Relaxed structures from a DFT study of Ag at the coincidence interface of Cu(111) with C-terminated 3C-SiC(-1-1-1)

They can include metastable forms and reference structures, such as a clean host or a free molecule. Learned potentials proposed many of the starting structures, and made any amorphous part.

A slab (AgC36Cu90Si36, net moment 8.8 μB), relaxed in r2SCAN with the first 31 atoms held:
163
Lattice="8.8487 2.1895 0 -6.3205 6.5684 0 0 0 35.66" pbc="T T F"
C 0.001 0 13.914
C 5.888 1.47 13.917
C -2.095 2.189 13.915
C 0.859 2.925 13.917
C 3.794 3.649 13.915
C -1.263 5.109 13.92
C 1.683 5.848 13.915
C 4.634 6.553 13.917
C -3.376 7.29 13.915
Si -0.4 1.71 14.564
Si 2.542 2.425 14.586
Si 5.479 3.177 14.586
Si -2.523 3.885 14.578
Si 0.427 4.629 14.578
Si 3.36 5.345 14.586
Si -4.638 6.062 14.564
Si -1.692 6.812 14.578
Si 1.25 7.555 14.564
Cu 0.001 0 16.609
Cu 1.297 2.202 16.744
Cu 6.296 2.211 16.744
Cu 3.789 6.535 16.744
Cu -1.202 2.198 16.786
Cu 3.759 2.184 16.779
Cu 2.542 4.412 16.779
Cu 5.08 4.352 16.779
Cu -3.814 6.511 16.786
Cu 1.227 6.617 16.786
Cu -2.509 4.326 16.877
Cu 0.038 4.421 16.877
Cu -1.317 6.58 16.877
C 2.951 0.73 6.502
C -2.105 2.189 6.502
C 0.844 2.919 6.502
C 3.794 3.649 6.502
C -4.212 4.378 6.502
C -1.262 5.108 6.503
C 1.688 5.838 6.502
C -6.319 6.568 6.502
C -0.42 8.027 6.502
Si -0.42 1.703 6.937
Si 2.53 2.433 6.938
Si 5.479 3.162 6.938
Si -2.526 3.891 6.938
Si 0.423 4.622 6.938
Si 3.373 5.352 6.938
Si -4.633 6.081 6.937
Si -1.684 6.811 6.938
Si 1.266 7.541 6.937
C -0.42 1.703 8.881
C 2.529 2.433 8.882
C 5.479 3.161 8.882
C -2.526 3.891 8.882
C 0.423 4.623 8.882
C 3.374 5.352 8.882
C -4.633 6.081 8.881
C -1.685 6.811 8.882
C 1.265 7.541 8.881
Si 1.266 1.216 9.496
Si 4.214 1.945 9.498
Si 7.165 2.676 9.496
Si -0.839 3.406 9.498
Si 2.109 4.137 9.498
Si 5.059 4.864 9.498
Si -2.948 5.593 9.498
Si 0 6.326 9.498
Si 2.951 7.055 9.496
C 1.266 1.216 11.391
C 4.212 1.945 11.393
C 7.165 2.676 11.391
C -0.837 3.407 11.394
C 2.11 4.139 11.393
C 5.061 4.863 11.393
C -2.949 5.591 11.394
C -0.001 6.328 11.394
C 2.951 7.055 11.391
Si 0.001 0 12.016
Si 5.897 1.464 12.024
Si -2.099 2.19 12.023
Si 0.85 2.92 12.023
Si 3.794 3.649 12.024
Si -1.262 5.109 12.029
Si 1.684 5.843 12.023
Si 4.634 6.563 12.024
Si -3.372 7.293 12.023
Cu 0.018 1.451 18.833
Cu -5.07 5.826 18.833
Cu 1.263 8.045 18.836
Cu 2.539 1.445 18.869
Cu 5.06 1.478 18.89
Cu -1.249 3.646 18.899
Cu 1.283 3.636 18.888
Cu 3.794 3.647 18.886
Cu 6.328 3.662 18.871
Cu -2.536 5.826 18.899
Cu 2.515 5.836 18.871
Cu 5.039 5.828 18.888
Cu -0.003 5.851 18.901
Cu 1.261 0.719 20.916
Cu -2.528 2.919 20.943
Cu 0.008 2.909 20.935
Cu 2.536 2.907 20.941
Cu 5.062 2.924 20.945
Cu 7.59 2.919 20.923
Cu -3.807 5.1 20.935
Cu 1.264 5.104 20.945
Cu 3.783 5.102 20.943
Cu -2.527 7.294 20.943
Cu 0.003 7.306 20.945
Cu 2.522 7.298 20.923
Cu -1.266 5.108 20.951
Cu -1.261 2.182 23.001
Cu 1.261 2.175 22.992
Cu 3.795 2.18 22.999
Cu 6.322 2.187 23.007
Cu -2.537 4.374 23
Cu -0.011 4.376 22.994
Cu 2.522 4.368 22.999
Cu 5.06 4.377 22.998
Cu -3.802 6.551 22.989
Cu -1.268 6.568 23.006
Cu 1.26 6.563 23.006
Cu 3.779 6.556 23.002
Cu 2.524 8.749 23.002
Cu 2.523 1.419 25.032
Cu 1.228 3.654 25.034
Cu 3.812 3.657 25.035
Cu 0.001 1.451 25.078
Cu 5.049 1.458 25.081
Cu -1.277 3.643 25.067
Cu 6.326 3.645 25.072
Cu -5.068 5.819 25.071
Cu -2.534 5.828 25.067
Cu -0.014 5.839 25.072
Cu 2.516 5.823 25.078
Cu 5.051 5.836 25.067
Cu 1.258 8.021 25.077
Cu 1.229 0.666 27.147
Cu -2.548 2.907 27.135
Cu -0.067 2.897 27.146
Cu 5.101 2.905 27.147
Cu 7.579 2.9 27.142
Cu -3.795 5.1 27.135
Cu -1.272 5.085 27.136
Cu 1.226 5.138 27.148
Cu 3.804 5.145 27.144
Cu -2.503 7.239 27.146
Cu -0.006 7.289 27.145
Cu 2.512 7.281 27.143
Ag 2.517 2.903 27.167
Cu -1.292 2.168 29.196
Cu 6.316 2.168 29.203
Cu -2.538 4.362 29.179
Cu -0.006 4.353 29.192
Cu 5.035 4.361 29.189
Cu -1.262 6.539 29.197
Cu -3.797 6.561 29.189
Cu 1.255 6.557 29.203
Cu 3.788 6.568 29.195
Cu 2.512 8.738 29.202
Cu 1.215 2.151 29.279
Cu 3.819 2.151 29.278
Cu 2.518 4.405 29.279

A slab (C36Cu91Si36, net moment 8.8 μB), relaxed in r2SCAN with the first 31 atoms held:
163
Lattice="8.8487 2.1895 0 -6.3205 6.5684 0 0 0 35.66" pbc="T T F"
C 0.001 0 13.914
C 5.888 1.47 13.917
C -2.095 2.189 13.915
C 0.859 2.925 13.917
C 3.794 3.649 13.915
C -1.263 5.109 13.92
C 1.683 5.848 13.915
C 4.634 6.553 13.917
C -3.376 7.29 13.915
Si -0.4 1.71 14.564
Si 2.542 2.425 14.586
Si 5.479 3.177 14.586
Si -2.523 3.885 14.578
Si 0.427 4.629 14.578
Si 3.36 5.345 14.586
Si -4.638 6.062 14.564
Si -1.692 6.812 14.578
Si 1.25 7.555 14.564
Cu 0.001 0 16.609
Cu 1.297 2.202 16.744
Cu 6.296 2.211 16.744
Cu 3.789 6.535 16.744
Cu -1.202 2.198 16.786
Cu 3.759 2.184 16.779
Cu 2.542 4.412 16.779
Cu 5.08 4.352 16.779
Cu -3.814 6.511 16.786
Cu 1.227 6.617 16.786
Cu -2.509 4.326 16.877
Cu 0.038 4.421 16.877
Cu -1.317 6.58 16.877
C 0.002 0 6.5
C 2.951 0.731 6.5
C 5.9 1.46 6.5
C -2.106 2.189 6.5
C 0.844 2.92 6.5
C 3.794 3.65 6.5
C -4.212 4.379 6.5
C -1.263 5.109 6.501
C 1.687 5.839 6.5
Si -0.42 1.703 6.936
Si 2.53 2.434 6.936
Si 5.479 3.163 6.936
Si -2.526 3.892 6.937
Si 0.423 4.623 6.937
Si 3.373 5.352 6.936
Si -4.633 6.082 6.936
Si -1.684 6.812 6.937
Si 1.266 7.542 6.936
C -0.42 1.704 8.88
C 2.529 2.434 8.88
C 5.479 3.162 8.88
C -2.526 3.892 8.881
C 0.423 4.624 8.881
C 3.374 5.353 8.88
C -4.633 6.082 8.88
C -1.685 6.812 8.881
C 1.265 7.542 8.88
Si 1.266 1.217 9.495
Si 4.214 1.946 9.496
Si 7.165 2.676 9.495
Si -0.839 3.407 9.497
Si 2.109 4.138 9.496
Si 5.059 4.865 9.496
Si -2.948 5.594 9.497
Si 0 6.327 9.497
Si 2.951 7.055 9.495
C 1.266 1.216 11.39
C 4.211 1.946 11.393
C 7.165 2.677 11.39
C -0.837 3.407 11.393
C 2.11 4.14 11.393
C 5.061 4.863 11.393
C -2.949 5.591 11.393
C -0.001 6.329 11.393
C 2.951 7.055 11.39
Si 0.001 0 12.015
Si 5.897 1.464 12.023
Si -2.099 2.191 12.022
Si 0.85 2.92 12.023
Si 3.794 3.649 12.023
Si -1.262 5.109 12.028
Si 1.684 5.844 12.022
Si 4.634 6.563 12.023
Si -3.372 7.293 12.022
Cu 0.019 1.449 18.833
Cu -5.069 5.824 18.833
Cu 1.264 8.043 18.833
Cu 2.541 1.444 18.871
Cu 5.061 1.477 18.89
Cu -1.248 3.643 18.9
Cu 1.284 3.633 18.889
Cu 3.795 3.645 18.888
Cu 6.328 3.66 18.87
Cu -2.534 5.824 18.9
Cu -0.002 5.848 18.901
Cu 2.515 5.833 18.871
Cu 5.04 5.826 18.889
Cu 1.265 0.716 20.917
Cu -2.529 2.915 20.945
Cu 0.011 2.903 20.938
Cu 2.538 2.903 20.945
Cu 5.062 2.922 20.946
Cu 7.592 2.916 20.918
Cu -3.803 5.099 20.937
Cu 1.266 5.098 20.946
Cu 3.784 5.099 20.945
Cu -2.523 7.291 20.945
Cu 0.005 7.302 20.94
Cu 2.524 7.295 20.918
Cu -1.262 5.101 20.953
Cu -1.263 2.176 22.997
Cu 1.266 2.17 22.998
Cu 3.797 2.175 23.006
Cu 6.325 2.182 22.999
Cu -2.533 4.368 23.002
Cu -0.001 4.363 23.002
Cu 2.525 4.361 23.006
Cu 5.053 4.37 23.006
Cu -3.795 6.555 22.997
Cu -1.261 6.558 23.003
Cu 1.264 6.557 22.997
Cu 3.784 6.555 22.998
Cu 2.527 8.744 22.993
Cu -0.002 1.444 25.064
Cu 2.527 1.445 25.066
Cu 5.057 1.446 25.067
Cu -1.269 3.634 25.065
Cu 1.259 3.631 25.066
Cu 3.789 3.635 25.067
Cu 6.318 3.636 25.065
Cu -5.06 5.824 25.064
Cu -2.531 5.826 25.066
Cu -0.002 5.823 25.066
Cu 2.524 5.823 25.065
Cu 5.051 5.827 25.066
Cu 1.263 8.014 25.064
Cu 1.26 0.707 27.121
Cu -2.536 2.898 27.122
Cu -0.008 2.896 27.122
Cu 2.522 2.898 27.122
Cu 5.051 2.898 27.122
Cu 7.579 2.898 27.121
Cu -3.797 5.089 27.123
Cu -1.269 5.086 27.124
Cu 1.259 5.085 27.123
Cu 3.787 5.088 27.122
Cu -2.531 7.278 27.124
Cu -0.003 7.275 27.124
Cu 2.523 7.276 27.122
Cu -1.271 2.165 29.164
Cu 1.258 2.166 29.165
Cu 3.786 2.166 29.165
Cu 6.315 2.164 29.164
Cu -2.533 4.356 29.166
Cu -0.006 4.354 29.166
Cu 2.523 4.356 29.165
Cu 5.05 4.355 29.164
Cu -3.797 6.546 29.165
Cu -1.269 6.544 29.166
Cu 1.26 6.543 29.165
Cu 3.788 6.546 29.164
Cu 2.523 8.734 29.163
